Relaxed point defects in TiO2 (Pbcn)

Each is one defect in a periodic cell, named by the atoms that it adds and removes. Nearby atoms may have rearranged, and its site needn't be the most stable one. Unless it was free, the lattice is the bulk crystal's, which may come from another functional.

V in place of one Ti atom (O64Ti31V, charge -1, atomic moments summing to 1.9 μB), loosely relaxed in r2SCAN:
96
Lattice="9.0906 -5.5134 0 9.0906 5.5134 0 0 -5.5134 9.7876" pbc="T T T"
O 5.763 -3.408 0.391
O 10.349 -3.392 0.395
O 1.047 -0.661 0.393
O 5.589 -0.657 0.4
O 14.669 -0.652 0.391
O 10.128 -0.644 0.395
O 5.78 2.108 0.396
O 10.325 2.108 0.398
V 9.091 -4.635 1.217
Ti 2.284 -1.801 1.22
Ti 6.84 -1.833 1.238
Ti 11.345 -1.833 1.21
Ti 15.9 -1.801 1.229
Ti 4.55 0.943 1.222
Ti 13.634 0.944 1.218
Ti 9.092 0.951 1.219
O 7.834 -3.393 2.047
O 12.593 -0.656 2.045
O 17.136 -0.658 2.048
O 8.054 -0.643 2.05
O 7.86 2.109 2.044
O 12.404 2.109 2.047
O 12.421 -3.408 2.05
O 3.513 -0.651 2.055
O 5.58 -4.868 2.835
O 1.235 -2.106 2.844
O 14.864 -2.109 2.843
O 5.594 0.649 2.849
O 10.132 0.653 2.84
O 10.154 -4.864 2.903
O 5.775 -2.105 2.852
O 10.329 -2.103 2.851
Ti 6.835 -3.711 3.631
Ti 9.109 -6.436 3.658
Ti 11.352 -3.715 3.661
Ti 9.095 -0.953 3.67
Ti 13.616 -0.95 3.668
Ti 4.547 -0.946 3.684
Ti 6.824 1.813 3.665
Ti 11.362 1.809 3.665
O 8.05 -4.863 4.5
O 12.603 -4.866 4.502
O 3.312 -2.108 4.496
O 7.866 -2.104 4.497
O 12.407 -2.099 4.509
O 16.952 -2.098 4.487
O 8.052 0.652 4.489
O 12.593 0.655 4.492
O 5.585 -6.153 5.284
O 10.129 -6.169 5.306
O 1.233 -3.406 5.287
O 5.78 -3.401 5.29
O 10.324 -3.401 5.306
O 14.871 -3.398 5.285
O 5.591 -0.646 5.294
O 10.136 -0.646 5.286
Ti 6.823 -7.303 6.102
Ti 11.363 -7.329 6.127
Ti 9.096 -4.56 6.112
Ti 13.638 -4.552 6.112
Ti 4.545 -4.545 6.116
Ti 6.822 -1.815 6.111
Ti 11.363 -1.793 6.134
Ti 9.088 0.953 6.113
O 8.048 -6.157 6.946
O 12.591 -6.159 6.939
O 3.312 -3.401 6.942
O 7.86 -3.406 6.943
O 12.405 -3.4 6.945
O 16.95 -3.4 6.922
O 8.053 -0.655 6.925
O 12.597 -0.64 6.948
O 5.774 -7.61 7.722
O 10.313 -7.619 7.737
O 1.04 -4.866 7.729
O 5.588 -4.859 7.739
O 10.129 -4.863 7.74
O 14.668 -4.868 7.728
O 5.777 -2.107 7.737
O 10.32 -2.101 7.743
Ti 4.564 -6.464 8.569
Ti 9.086 -6.466 8.566
Ti 13.634 -6.459 8.553
Ti 2.25 -3.714 8.598
Ti 6.818 -3.705 8.561
Ti 11.358 -3.701 8.559
Ti 15.918 -3.716 8.561
Ti 9.073 -0.927 8.575
O 17.117 -4.867 9.321
O 7.851 -7.618 9.38
O 12.404 -7.62 9.379
O 3.511 -4.868 9.395
O 8.049 -4.861 9.39
O 12.587 -4.865 9.382
O 7.853 -2.108 9.388
O 12.406 -2.11 9.389

V in place of one Ti atom (O64Ti31V, charge -3, atomic moments summing to 3.7 μB), loosely relaxed in r2SCAN:
96
Lattice="9.0906 -5.5134 0 9.0906 5.5134 0 0 -5.5134 9.7876" pbc="T T T"
O 5.757 -3.417 0.392
O 10.359 -3.378 0.386
O 1.086 -0.674 0.392
O 5.59 -0.658 0.403
O 14.664 -0.656 0.391
O 10.131 -0.639 0.398
O 5.77 2.097 0.392
O 10.318 2.099 0.399
V 9.086 -4.686 1.223
Ti 6.845 -1.862 1.248
Ti 11.334 -1.86 1.194
Ti 2.288 -1.822 1.216
Ti 15.885 -1.826 1.225
Ti 4.553 0.924 1.225
Ti 9.091 0.94 1.219
Ti 13.63 0.927 1.218
O 12.42 -3.414 2.048
O 12.59 -0.658 2.039
O 8.055 -0.642 2.047
O 7.855 2.099 2.045
O 7.816 -3.38 2.06
O 3.516 -0.658 2.053
O 17.092 -0.68 2.051
O 12.403 2.098 2.05
O 5.571 -4.865 2.837
O 1.239 -2.108 2.849
O 10.325 -2.1 2.847
O 10.128 0.655 2.849
O 10.16 -4.858 2.902
O 5.77 -2.101 2.861
O 14.853 -2.116 2.853
O 5.595 0.65 2.859
Ti 9.105 -6.405 3.63
Ti 6.839 -3.699 3.63
Ti 11.359 -3.699 3.664
Ti 4.543 -0.933 3.687
Ti 9.092 -0.945 3.667
Ti 13.608 -0.938 3.656
Ti 6.827 1.826 3.67
Ti 11.358 1.822 3.669
O 8.044 -4.861 4.496
O 12.595 -4.861 4.499
O 3.313 -2.109 4.492
O 7.868 -2.099 4.498
O 12.404 -2.094 4.503
O 16.951 -2.1 4.487
O 8.047 0.654 4.492
O 12.585 0.657 4.492
O 5.588 -6.156 5.284
O 10.132 -6.177 5.31
O 1.229 -3.41 5.295
O 5.773 -3.396 5.304
O 10.323 -3.401 5.308
O 14.871 -3.395 5.292
O 5.602 -0.646 5.301
O 10.141 -0.646 5.288
Ti 6.825 -7.304 6.09
Ti 11.36 -7.333 6.124
Ti 9.106 -4.575 6.107
Ti 13.641 -4.562 6.108
Ti 4.546 -4.55 6.115
Ti 6.825 -1.823 6.116
Ti 11.361 -1.798 6.144
Ti 9.087 0.94 6.119
O 8.049 -6.159 6.945
O 12.593 -6.156 6.932
O 3.32 -3.397 6.932
O 7.866 -3.41 6.94
O 12.408 -3.4 6.935
O 16.952 -3.403 6.916
O 8.059 -0.662 6.921
O 12.597 -0.642 6.946
O 5.78 -7.605 7.724
O 10.315 -7.611 7.734
O 1.042 -4.86 7.734
O 5.592 -4.856 7.738
O 10.13 -4.859 7.743
O 14.671 -4.861 7.728
O 5.779 -2.102 7.741
O 10.325 -2.095 7.742
Ti 13.635 -6.443 8.549
Ti 4.571 -6.452 8.577
Ti 9.086 -6.458 8.568
Ti 2.247 -3.696 8.605
Ti 6.826 -3.692 8.558
Ti 11.36 -3.683 8.557
Ti 15.916 -3.698 8.559
Ti 9.073 -0.895 8.604
O 17.109 -4.861 9.327
O 7.86 -7.614 9.38
O 12.416 -7.613 9.369
O 3.516 -4.864 9.391
O 8.048 -4.861 9.382
O 12.587 -4.864 9.373
O 7.855 -2.106 9.384
O 12.424 -2.112 9.38

V in place of one Ti atom (O64Ti31V, charge -2, atomic moments summing to 2.8 μB), loosely relaxed in r2SCAN:
96
Lattice="9.0906 -5.5134 0 9.0906 5.5134 0 0 -5.5134 9.7876" pbc="T T T"
O 5.762 -3.411 0.393
O 10.36 -3.378 0.383
O 1.083 -0.674 0.389
O 5.59 -0.659 0.404
O 14.665 -0.654 0.387
O 10.127 -0.638 0.393
O 5.778 2.1 0.39
O 10.329 2.101 0.398
V 9.086 -4.677 1.224
Ti 6.848 -1.853 1.25
Ti 11.336 -1.856 1.194
Ti 2.288 -1.811 1.219
Ti 15.893 -1.813 1.228
Ti 4.552 0.933 1.221
Ti 9.092 0.947 1.219
Ti 13.632 0.935 1.221
O 12.421 -3.412 2.047
O 12.59 -0.659 2.039
O 8.056 -0.638 2.05
O 7.858 2.101 2.044
O 7.818 -3.376 2.06
O 3.517 -0.654 2.058
O 17.094 -0.675 2.058
O 12.406 2.102 2.053
O 5.574 -4.868 2.834
O 1.237 -2.108 2.845
O 10.328 -2.102 2.847
O 14.854 -2.119 2.849
O 10.132 0.654 2.842
O 10.162 -4.862 2.902
O 5.771 -2.099 2.861
O 5.597 0.649 2.857
Ti 9.106 -6.418 3.634
Ti 6.841 -3.703 3.629
Ti 11.357 -3.707 3.662
Ti 9.098 -0.952 3.667
Ti 4.546 -0.94 3.683
Ti 13.613 -0.945 3.656
Ti 6.826 1.82 3.669
Ti 11.359 1.815 3.666
O 8.051 -4.862 4.503
O 12.605 -4.865 4.504
O 3.311 -2.104 4.493
O 7.87 -2.098 4.502
O 12.406 -2.095 4.508
O 16.952 -2.099 4.489
O 8.052 0.652 4.49
O 12.589 0.657 4.492
O 5.586 -6.153 5.281
O 10.126 -6.173 5.309
O 1.23 -3.408 5.29
O 5.772 -3.393 5.302
O 10.323 -3.403 5.307
O 14.871 -3.398 5.289
O 5.592 -0.643 5.299
O 10.137 -0.645 5.284
Ti 6.821 -7.299 6.095
Ti 11.361 -7.328 6.124
Ti 9.102 -4.565 6.109
Ti 13.639 -4.554 6.113
Ti 4.544 -4.544 6.116
Ti 6.823 -1.816 6.113
Ti 11.363 -1.791 6.141
Ti 9.084 0.948 6.118
O 8.047 -6.157 6.948
O 12.591 -6.155 6.933
O 3.318 -3.394 6.932
O 7.864 -3.409 6.941
O 12.406 -3.4 6.94
O 16.952 -3.4 6.92
O 8.057 -0.659 6.921
O 12.595 -0.64 6.949
O 5.775 -7.607 7.722
O 10.311 -7.613 7.73
O 1.039 -4.864 7.728
O 5.592 -4.857 7.739
O 10.131 -4.863 7.74
O 14.668 -4.866 7.724
O 5.778 -2.104 7.741
O 10.321 -2.101 7.742
Ti 4.567 -6.459 8.578
Ti 9.084 -6.466 8.568
Ti 13.635 -6.451 8.552
Ti 2.242 -3.704 8.604
Ti 6.82 -3.698 8.558
Ti 11.357 -3.694 8.555
Ti 15.915 -3.709 8.561
Ti 9.074 -0.907 8.597
O 17.108 -4.864 9.328
O 7.853 -7.616 9.382
O 12.411 -7.615 9.369
O 3.517 -4.868 9.396
O 8.05 -4.86 9.387
O 12.586 -4.864 9.374
O 7.851 -2.111 9.388
O 12.415 -2.12 9.383

V in place of one Ti atom (O64Ti31V, atomic moments summing to 1 μB), loosely relaxed in r2SCAN:
96
Lattice="9.0906 -5.5134 0 9.0906 5.5134 0 0 -5.5134 9.7876" pbc="T T T"
O 5.792 -3.399 0.397
O 10.324 -3.411 0.407
O 1.034 -0.625 0.412
O 5.593 -0.639 0.386
O 10.133 -0.644 0.389
O 14.681 -0.644 0.389
O 5.781 2.116 0.387
O 10.326 2.117 0.391
Ti 2.279 -1.787 1.22
Ti 6.805 -1.788 1.191
Ti 11.351 -1.811 1.228
Ti 15.914 -1.797 1.218
Ti 4.545 0.961 1.214
Ti 9.098 0.956 1.21
Ti 13.641 0.952 1.213
V 9.049 -4.569 1.267
O 7.901 -3.457 2.01
O 12.419 -3.399 2.05
O 8.054 -0.66 2.039
O 3.518 -0.647 2.047
O 12.6 -0.645 2.044
O 17.157 -0.641 2.038
O 7.866 2.112 2.038
O 12.411 2.115 2.038
O 5.593 -4.861 2.836
O 10.144 -4.86 2.838
O 1.239 -2.104 2.837
O 5.798 -2.116 2.831
O 10.325 -2.104 2.848
O 14.874 -2.105 2.835
O 5.596 0.647 2.834
O 10.133 0.651 2.834
Ti 9.105 -6.459 3.67
Ti 6.786 -3.709 3.704
Ti 11.371 -3.717 3.661
Ti 4.561 -0.951 3.668
Ti 13.632 -0.954 3.666
Ti 9.086 -0.95 3.66
Ti 6.824 1.807 3.657
Ti 11.368 1.806 3.654
O 8.057 -4.86 4.485
O 12.607 -4.868 4.491
O 3.324 -2.107 4.489
O 7.857 -2.113 4.484
O 12.407 -2.106 4.496
O 16.955 -2.102 4.486
O 8.055 0.651 4.488
O 12.596 0.651 4.488
O 5.589 -6.159 5.282
O 10.141 -6.159 5.286
O 1.24 -3.401 5.279
O 5.777 -3.408 5.284
O 10.33 -3.401 5.289
O 14.875 -3.401 5.281
O 5.596 -0.648 5.285
O 10.131 -0.647 5.285
Ti 6.819 -7.307 6.108
Ti 11.376 -7.322 6.116
Ti 4.515 -4.562 6.128
Ti 9.094 -4.562 6.107
Ti 13.648 -4.554 6.115
Ti 6.837 -1.788 6.126
Ti 11.349 -1.806 6.113
Ti 9.099 0.96 6.107
O 8.054 -6.152 6.934
O 12.601 -6.159 6.94
O 3.309 -3.401 6.943
O 7.862 -3.398 6.931
O 12.409 -3.4 6.939
O 16.957 -3.397 6.928
O 8.055 -0.639 6.944
O 12.595 -0.641 6.936
O 5.778 -7.615 7.728
O 10.321 -7.617 7.731
O 1.047 -4.863 7.727
O 5.584 -4.861 7.732
O 10.134 -4.858 7.731
O 14.682 -4.866 7.73
O 5.779 -2.105 7.728
O 10.324 -2.096 7.74
Ti 4.543 -6.464 8.547
Ti 9.096 -6.46 8.556
Ti 13.634 -6.464 8.56
Ti 2.241 -3.705 8.6
Ti 6.82 -3.706 8.552
Ti 11.365 -3.702 8.553
Ti 15.932 -3.714 8.556
Ti 9.098 -0.93 8.583
O 7.856 -7.611 9.375
O 12.396 -7.62 9.388
O 3.506 -4.864 9.39
O 8.051 -4.858 9.382
O 12.6 -4.859 9.382
O 17.158 -4.841 9.371
O 7.86 -2.101 9.381
O 12.406 -2.101 9.386

V in place of one Ti atom (O128Ti63V, charge +1), relaxed in r2SCAN:
192
Lattice="-9.0906 0 -9.7876 -9.0906 0 9.7876 -9.0906 11.0269 0" pbc="T T T"
V -9.089 0.991 -8.561
Ti -11.385 3.756 -8.602
Ti -13.644 6.485 -8.557
Ti -15.913 9.233 -8.556
O -10.239 2.054 -7.785
O -19.212 10.394 -7.757
O -14.668 4.866 -7.739
O -14.869 7.631 -7.732
O -8.078 0.667 -7.017
O -12.376 3.4 -6.956
O -12.593 6.163 -6.944
O -16.949 8.924 -6.941
Ti -11.395 1.807 -6.077
Ti -13.626 4.559 -6.122
Ti -15.908 7.316 -6.111
Ti -18.197 10.07 -6.129
O -10.124 0.655 -5.309
O -5.59 0.655 -5.295
O -14.862 3.407 -5.289
O -10.327 3.402 -5.299
O -14.673 6.158 -5.293
O -10.131 6.165 -5.291
O -19.414 8.922 -5.295
O -14.867 8.922 -5.29
O -12.405 2.101 -4.497
O -7.861 2.113 -4.505
O -17.142 4.872 -4.498
O -12.592 4.862 -4.499
O -16.949 7.628 -4.495
O -12.404 7.625 -4.493
O -21.686 10.379 -4.496
O -17.137 10.391 -4.519
Ti -13.636 0.92 -3.67
Ti -9.088 0.952 -3.674
Ti -4.544 0.957 -3.669
Ti -15.915 3.722 -3.681
Ti -11.356 3.722 -3.658
Ti -6.824 3.711 -3.671
Ti -18.183 6.474 -3.672
Ti -13.635 6.469 -3.671
Ti -9.088 6.474 -3.669
Ti -20.451 9.221 -3.666
Ti -15.911 9.233 -3.674
Ti -11.36 9.233 -3.665
O -19.219 10.382 -2.852
O -14.867 2.101 -2.842
O -10.326 2.11 -2.85
O -5.778 2.113 -2.846
O -19.221 4.869 -2.847
O -14.679 4.861 -2.841
O -10.13 4.872 -2.842
O -19.415 7.626 -2.844
O -14.867 7.625 -2.847
O -10.322 7.628 -2.845
O -23.766 10.379 -2.844
O -14.675 10.385 -2.844
O -8.049 0.653 -2.056
O -12.41 3.407 -2.051
O -7.859 3.409 -2.051
O -16.949 8.925 -2.053
O -12.404 8.921 -2.05
O -12.598 0.648 -2.048
O -3.499 0.656 -2.045
O -16.945 3.401 -2.04
O -17.14 6.166 -2.05
O -12.598 6.158 -2.047
O -8.051 6.167 -2.048
O -21.496 8.921 -2.049
Ti -15.878 1.807 -1.262
Ti -11.361 1.806 -1.224
Ti -6.82 1.807 -1.225
Ti -18.174 4.57 -1.227
Ti -13.646 4.559 -1.217
Ti -9.088 4.565 -1.216
Ti -20.455 7.319 -1.221
Ti -15.907 7.323 -1.228
Ti -11.363 7.316 -1.23
Ti -22.724 10.069 -1.216
Ti -18.181 10.077 -1.223
Ti -13.638 10.074 -1.222
O -14.688 0.654 -0.395
O -10.13 0.652 -0.399
O -5.58 0.658 -0.396
O -19.414 3.415 -0.406
O -14.895 3.399 -0.383
O -10.325 3.409 -0.399
O -5.774 3.411 -0.398
O -19.221 6.166 -0.396
O -14.678 6.163 -0.397
O -10.131 6.165 -0.397
O -5.587 6.165 -0.394
O -23.961 8.924 -0.392
O -19.415 8.924 -0.398
O -14.868 8.922 -0.397
O -10.322 8.924 -0.4
O -1.012 0.665 -0.325
O -17.033 2.053 0.444
O -12.408 2.114 0.396
O -7.857 2.113 0.397
O -3.288 2.119 0.413
O -21.686 4.888 0.386
O -17.142 4.858 0.399
O -12.603 4.866 0.4
O -8.048 4.87 0.399
O -21.497 7.63 0.398
O -16.948 7.626 0.396
O -12.402 7.631 0.392
O -7.861 7.63 0.4
O -26.239 10.393 0.416
O -21.69 10.387 0.401
O -17.141 10.384 0.396
O -12.592 10.388 0.394
Ti -13.635 0.958 1.225
Ti -9.09 0.959 1.223
Ti -4.545 0.959 1.221
Ti -11.362 3.715 1.223
Ti -6.818 3.715 1.225
Ti -18.181 6.474 1.223
Ti -13.627 6.485 1.216
Ti -9.09 6.473 1.223
Ti -20.451 9.229 1.224
Ti -15.91 9.229 1.224
Ti -11.358 9.233 1.217
Ti -15.887 3.756 1.263
O -14.893 2.118 2.033
O -19.22 4.858 2.048
O -10.132 4.87 2.049
O -14.865 7.63 2.049
O -10.32 7.63 2.047
O -14.672 10.387 2.046
O -10.324 2.114 2.05
O -5.773 2.114 2.051
O -14.676 4.888 2.062
O -19.414 7.626 2.051
O -23.77 10.388 2.053
O -19.221 10.384 2.052
O -12.6 0.659 2.843
O -8.051 0.653 2.846
O -3.493 0.654 2.842
O -12.406 3.411 2.846
O -7.855 3.409 2.846
O -17.141 6.166 2.844
O -12.594 6.165 2.841
O -8.049 6.166 2.844
O -21.494 8.922 2.844
O -16.947 8.924 2.846
O -12.4 8.925 2.839
O -16.948 3.416 2.853
Ti -15.901 1.817 3.673
Ti -11.36 1.808 3.672
Ti -6.82 1.806 3.67
Ti -18.188 4.57 3.676
Ti -13.619 4.568 3.689
Ti -9.093 4.564 3.665
Ti -20.456 7.323 3.675
Ti -15.907 7.319 3.667
Ti -11.362 7.318 3.664
Ti -22.724 10.074 3.671
Ti -18.181 10.076 3.672
Ti -13.638 10.068 3.664
O -5.583 0.648 4.495
O -10.131 0.653 4.503
O -14.869 3.401 4.488
O -10.322 3.409 4.499
O -14.674 6.165 4.498
O -10.13 6.166 4.495
O -19.413 8.925 4.5
O -14.866 8.921 4.497
O -12.402 2.113 5.294
O -7.855 2.111 5.297
O -17.141 4.869 5.295
O -12.593 4.869 5.298
O -16.947 7.626 5.291
O -12.402 7.628 5.287
O -21.687 10.385 5.293
O -17.143 10.382 5.299
Ti -9.092 0.952 6.12
Ti -11.357 3.711 6.12
Ti -13.635 6.483 6.117
Ti -15.911 9.221 6.115
O -14.678 4.869 6.937
O -14.87 7.628 6.948
O -10.32 2.112 6.953
O -19.225 10.391 6.965
O -12.402 3.401 7.748
O -12.597 6.165 7.736
O -16.947 8.923 7.742
O -8.057 0.655 7.755
Ti -13.652 4.568 8.547
Ti -11.367 1.814 8.563
Ti -15.91 7.319 8.57
Ti -18.166 10.071 8.579

V in place of one Ti atom (O64Ti31V, charge +1), loosely relaxed in HSE06:
96
Lattice="9.0906 -5.5134 0 9.0906 5.5134 0 0 -5.5134 9.7876" pbc="T T T"
O 10.227 -3.479 0.448
O 5.81 -3.403 0.411
O 10.125 -0.664 0.396
O 14.666 -0.654 0.395
O 1.028 -0.646 0.415
O 5.579 -0.637 0.387
O 5.773 2.106 0.391
O 10.329 2.102 0.396
V 9.093 -4.513 1.227
Ti 2.272 -1.788 1.23
Ti 6.8 -1.751 1.178
Ti 15.911 -1.788 1.216
Ti 4.538 0.976 1.22
Ti 9.092 0.969 1.222
Ti 13.645 0.977 1.222
Ti 11.382 -1.749 1.266
O 7.955 -3.477 1.992
O 12.371 -3.401 2.032
O 3.514 -0.653 2.048
O 8.053 -0.666 2.046
O 17.154 -0.645 2.027
O 7.852 2.104 2.047
O 12.601 -0.637 2.057
O 12.408 2.106 2.052
O 5.599 -4.854 2.843
O 10.095 -4.846 2.762
O 1.24 -2.099 2.844
O 5.813 -2.115 2.826
O 14.87 -2.1 2.841
O 5.577 0.657 2.835
O 10.128 0.659 2.843
O 10.327 -2.091 2.851
Ti 9.07 -6.482 3.652
Ti 6.787 -3.715 3.715
Ti 11.373 -3.713 3.672
Ti 4.559 -0.971 3.66
Ti 9.082 -0.955 3.669
Ti 13.653 -0.967 3.684
Ti 6.817 1.789 3.665
Ti 11.364 1.793 3.669
O 8.064 -4.853 4.476
O 12.596 -4.858 4.485
O 3.317 -2.1 4.497
O 7.851 -2.106 4.488
O 12.397 -2.116 4.483
O 16.942 -2.102 4.492
O 8.055 0.656 4.501
O 12.606 0.65 4.496
O 5.582 -6.175 5.294
O 10.129 -6.155 5.265
O 1.242 -3.409 5.296
O 5.784 -3.425 5.281
O 10.327 -3.412 5.279
O 14.874 -3.417 5.291
O 5.583 -0.659 5.285
O 10.122 -0.655 5.3
Ti 6.829 -7.32 6.125
Ti 11.353 -7.289 6.098
Ti 4.544 -4.58 6.117
Ti 9.085 -4.553 6.113
Ti 13.638 -4.555 6.117
Ti 6.83 -1.775 6.136
Ti 11.351 -1.806 6.11
Ti 9.098 0.961 6.117
O 8.057 -6.168 6.929
O 12.597 -6.173 6.945
O 3.307 -3.422 6.948
O 7.849 -3.407 6.935
O 12.399 -3.416 6.94
O 12.599 -0.66 6.936
O 16.946 -3.412 6.953
O 8.051 -0.643 6.965
O 5.783 -7.629 7.745
O 10.33 -7.62 7.742
O 5.576 -4.862 7.734
O 10.128 -4.856 7.73
O 14.679 -4.858 7.746
O 5.774 -2.101 7.733
O 10.33 -2.101 7.739
O 1.029 -4.853 7.754
Ti 4.531 -6.483 8.547
Ti 2.3 -3.716 8.517
Ti 9.099 -6.468 8.559
Ti 13.621 -6.484 8.571
Ti 6.817 -3.721 8.56
Ti 11.366 -3.724 8.563
Ti 15.907 -3.717 8.562
Ti 9.111 -0.965 8.582
O 7.854 -7.604 9.377
O 12.367 -7.627 9.404
O 3.492 -4.853 9.388
O 8.055 -4.855 9.388
O 12.606 -4.857 9.395
O 7.852 -2.099 9.386
O 12.402 -2.098 9.39
O 17.178 -4.849 9.467

V in place of one Ti atom (O64Ti31V, atomic moments summing to 1 μB), loosely relaxed in HSE06:
96
Lattice="9.0906 -5.5134 0 9.0906 5.5134 0 0 -5.5134 9.7876" pbc="T T T"
O 5.796 -3.407 0.401
O 10.33 -3.422 0.405
O 1.031 -0.635 0.407
O 5.587 -0.646 0.389
O 10.125 -0.65 0.391
O 14.676 -0.648 0.391
O 5.785 2.108 0.391
O 10.328 2.109 0.394
Ti 2.278 -1.782 1.218
Ti 6.801 -1.779 1.188
Ti 11.354 -1.803 1.216
Ti 15.911 -1.79 1.214
Ti 4.544 0.976 1.217
Ti 9.096 0.969 1.214
Ti 13.638 0.965 1.216
V 9.049 -4.571 1.27
O 7.903 -3.475 2.008
O 3.52 -0.653 2.043
O 8.057 -0.671 2.038
O 12.603 -0.654 2.041
O 17.158 -0.647 2.037
O 7.857 2.105 2.042
O 12.405 2.107 2.042
O 12.409 -3.406 2.052
O 5.592 -4.85 2.84
O 10.143 -4.851 2.842
O 1.246 -2.097 2.837
O 5.805 -2.112 2.831
O 10.331 -2.099 2.84
O 14.881 -2.097 2.834
O 5.591 0.655 2.837
O 10.13 0.659 2.836
Ti 9.104 -6.472 3.67
Ti 6.786 -3.718 3.714
Ti 11.373 -3.723 3.668
Ti 4.561 -0.962 3.666
Ti 9.089 -0.959 3.658
Ti 13.633 -0.966 3.663
Ti 6.822 1.8 3.663
Ti 11.368 1.797 3.658
O 8.063 -4.853 4.488
O 12.611 -4.862 4.49
O 3.319 -2.098 4.488
O 7.857 -2.105 4.48
O 12.404 -2.094 4.492
O 16.951 -2.093 4.485
O 8.059 0.656 4.486
O 12.604 0.658 4.488
O 5.584 -6.167 5.281
O 10.133 -6.164 5.287
O 1.242 -3.409 5.281
O 5.782 -3.419 5.283
O 10.333 -3.409 5.292
O 14.876 -3.411 5.285
O 5.589 -0.654 5.284
O 10.127 -0.654 5.286
Ti 6.816 -7.301 6.106
Ti 11.374 -7.314 6.113
Ti 4.516 -4.551 6.129
Ti 9.093 -4.549 6.114
Ti 13.644 -4.544 6.117
Ti 6.833 -1.782 6.121
Ti 11.352 -1.797 6.107
Ti 9.098 0.972 6.108
O 8.057 -6.161 6.932
O 12.603 -6.168 6.936
O 3.308 -3.407 6.936
O 7.854 -3.404 6.935
O 12.401 -3.407 6.942
O 16.95 -3.406 6.93
O 8.057 -0.648 6.937
O 12.602 -0.647 6.932
O 5.781 -7.606 7.727
O 10.326 -7.61 7.73
O 1.044 -4.852 7.728
O 5.582 -4.852 7.734
O 14.677 -4.856 7.73
O 10.13 -4.85 7.736
O 5.787 -2.098 7.727
O 10.333 -2.089 7.737
Ti 4.544 -6.473 8.544
Ti 9.096 -6.471 8.554
Ti 13.636 -6.475 8.557
Ti 2.246 -3.711 8.601
Ti 6.819 -3.712 8.559
Ti 11.366 -3.711 8.56
Ti 15.93 -3.722 8.558
Ti 9.097 -0.939 8.576
O 7.853 -7.605 9.377
O 12.398 -7.609 9.383
O 3.514 -4.858 9.392
O 8.057 -4.852 9.383
O 12.608 -4.852 9.383
O 17.161 -4.835 9.366
O 7.858 -2.089 9.381
O 12.402 -2.09 9.384

V in place of one Ti atom (O64Ti31V, charge -1, atomic moments summing to 1.9 μB), relaxed in HSE06:
96
Lattice="9.0906 -5.5134 0 9.0906 5.5134 0 0 -5.5134 9.7876" pbc="T T T"
O 5.768 -3.419 0.393
O 10.373 -3.387 0.382
O 1.042 -0.667 0.382
O 5.581 -0.666 0.4
O 10.125 -0.651 0.396
O 14.675 -0.656 0.394
O 5.785 2.101 0.396
O 10.327 2.1 0.397
V 9.091 -4.64 1.221
Ti 2.279 -1.793 1.216
Ti 6.838 -1.826 1.247
Ti 11.346 -1.826 1.201
Ti 15.904 -1.793 1.23
Ti 4.55 0.953 1.219
Ti 9.091 0.96 1.22
Ti 13.633 0.953 1.222
O 12.415 -3.419 2.05
O 8.058 -0.651 2.049
O 12.6 -0.666 2.044
O 7.858 2.102 2.045
O 12.398 2.101 2.046
O 7.81 -3.386 2.061
O 3.506 -0.656 2.05
O 17.141 -0.666 2.062
O 5.577 -4.859 2.836
O 1.236 -2.101 2.842
O 10.326 -2.104 2.842
O 14.872 -2.103 2.841
O 5.588 0.656 2.845
O 10.129 0.657 2.839
O 10.157 -4.87 2.921
O 5.768 -2.094 2.855
Ti 6.838 -3.72 3.633
Ti 9.11 -6.458 3.673
Ti 11.351 -3.726 3.66
Ti 4.54 -0.953 3.681
Ti 9.096 -0.966 3.669
Ti 13.618 -0.959 3.662
Ti 6.821 1.801 3.667
Ti 11.363 1.797 3.665
O 8.055 -4.857 4.503
O 12.607 -4.857 4.502
O 3.305 -2.099 4.491
O 7.86 -2.096 4.497
O 12.405 -2.085 4.507
O 16.945 -2.096 4.494
O 8.056 0.66 4.486
O 12.597 0.663 4.49
O 5.584 -6.16 5.284
O 10.124 -6.177 5.315
O 1.235 -3.41 5.285
O 5.779 -3.403 5.296
O 10.328 -3.407 5.304
O 14.872 -3.406 5.286
O 5.584 -0.652 5.292
O 10.131 -0.652 5.283
Ti 6.817 -7.292 6.105
Ti 11.368 -7.317 6.127
Ti 4.546 -4.532 6.115
Ti 9.096 -4.545 6.114
Ti 13.637 -4.543 6.113
Ti 6.815 -1.804 6.108
Ti 11.366 -1.78 6.13
Ti 9.087 0.967 6.113
O 8.05 -6.165 6.949
O 12.597 -6.165 6.94
O 3.313 -3.402 6.934
O 7.858 -3.41 6.945
O 12.402 -3.405 6.943
O 16.945 -3.407 6.926
O 8.057 -0.663 6.918
O 12.598 -0.646 6.947
O 5.775 -7.599 7.725
O 10.32 -7.611 7.734
O 1.035 -4.857 7.726
O 5.585 -4.851 7.739
O 10.126 -4.855 7.742
O 14.666 -4.857 7.727
O 5.784 -2.099 7.74
O 10.325 -2.096 7.737
Ti 4.563 -6.472 8.571
Ti 9.085 -6.479 8.565
Ti 13.641 -6.466 8.553
Ti 2.252 -3.721 8.596
Ti 6.819 -3.716 8.563
Ti 11.361 -3.713 8.558
Ti 15.92 -3.727 8.566
Ti 9.073 -0.945 8.561
O 17.115 -4.871 9.309
O 7.855 -7.618 9.39
O 12.411 -7.607 9.377
O 3.515 -4.859 9.392
O 8.053 -4.856 9.389
O 12.594 -4.857 9.384
O 7.853 -2.1 9.389
O 12.399 -2.103 9.39
